Relaxed structures from a DFT study of the aqueous cleavage of the Ge-Ge bond of GeH2(GeH3)-GeH3 (a cluster model of germanium) by H2F3⁻; 3 further explicit waters

They can include metastable forms and fragments. Learned potentials proposed many of the starting structures.

The reactants' complex (3 F, 3 Ge, 16 H and 3 O atoms, charge -1, singlet), relaxed in B3LYP-D4 in a continuum of water:
25
pbc="F F F"
Ge -1.927 1.205 -1.273
Ge 0.421 1.846 -1.177
Ge 0.822 3.378 0.673
F -1.345 -4.32 1.56
F 2.526 -2.14 -0.466
F 2.398 -0.927 1.465
O 0.182 -2.156 -1.711
O -0.123 -0.345 2.046
O -1.4 -2.154 0.491
H -2.149 -0.018 -2.187
H -2.464 0.869 0.132
H -2.761 2.377 -1.833
H 0.813 2.535 -2.505
H 1.318 0.602 -1.025
H 0.339 2.759 2.001
H 2.321 3.717 0.82
H 0.049 4.697 0.456
H 2.467 -1.532 0.499
H 0.832 -0.506 1.84
H 0.071 -1.281 -2.114
H 1.08 -2.131 -1.294
H -0.291 0.567 1.764
H -0.969 -1.468 1.068
H -1.357 -3.404 1.109
H -0.854 -2.166 -0.339

The products' complex (3 F, 3 Ge, 16 H and 3 O atoms, charge -1, singlet), relaxed in B3LYP-D4 in a continuum of water:
25
pbc="F F F"
Ge 0.975 -0.709 2.773
Ge -0.986 0.257 1.71
Ge 2.138 2.394 0.024
F -1.154 1.798 2.775
F -1.998 0.458 -2.958
F 0.219 0.036 -3.304
O -0.914 -1.74 0.326
O 1.273 -1.333 -1.284
O -3.073 -1.318 -1.31
H 1.787 0.398 3.474
H 0.528 -1.737 3.833
H 1.874 -1.42 1.748
H -0.855 0.972 0.36
H -2.373 -0.321 2.024
H 1.256 2.319 -1.233
H 1.347 3.032 1.177
H 3.387 3.243 -0.275
H -0.886 0.251 -3.134
H 0.92 -0.801 -2.039
H -0.126 -1.639 -0.264
H -1.696 -1.657 -0.274
H 1.822 -0.715 -0.777
H 2.576 0.976 0.431
H -2.706 -0.665 -1.957
H -3.336 -2.082 -1.845

An intermediate (3 F, 3 Ge, 16 H and 3 O atoms, charge -1, singlet), relaxed in B3LYP-D4 in a continuum of water:
25
pbc="F F F"
Ge -0.545 1.252 2.449
Ge -1.632 -0.167 0.799
Ge 0.888 -2.418 1.858
F 1.511 1.828 -0.289
F -2.567 1.175 -0.174
F -0.454 0.859 -3.616
O 0.99 -1.295 -2.779
O -0.692 2.284 -1.716
O 2.203 -0.424 -0.547
H -1.29 1.093 3.789
H -0.63 2.721 1.994
H 0.924 0.842 2.636
H -0.862 -0.736 -0.395
H -2.859 -0.989 1.224
H 0.96 -2.416 3.457
H 0.3 -3.905 1.761
H -0.606 -1.754 1.865
H -0.567 1.487 -2.782
H 0.358 -1.996 -2.556
H 1.752 -0.78 -1.366
H 0.115 2.152 -1.158
H -1.444 1.951 -1.169
H 1.812 0.801 -0.381
H 0.436 -0.551 -3.107
H 1.901 -1.012 0.201
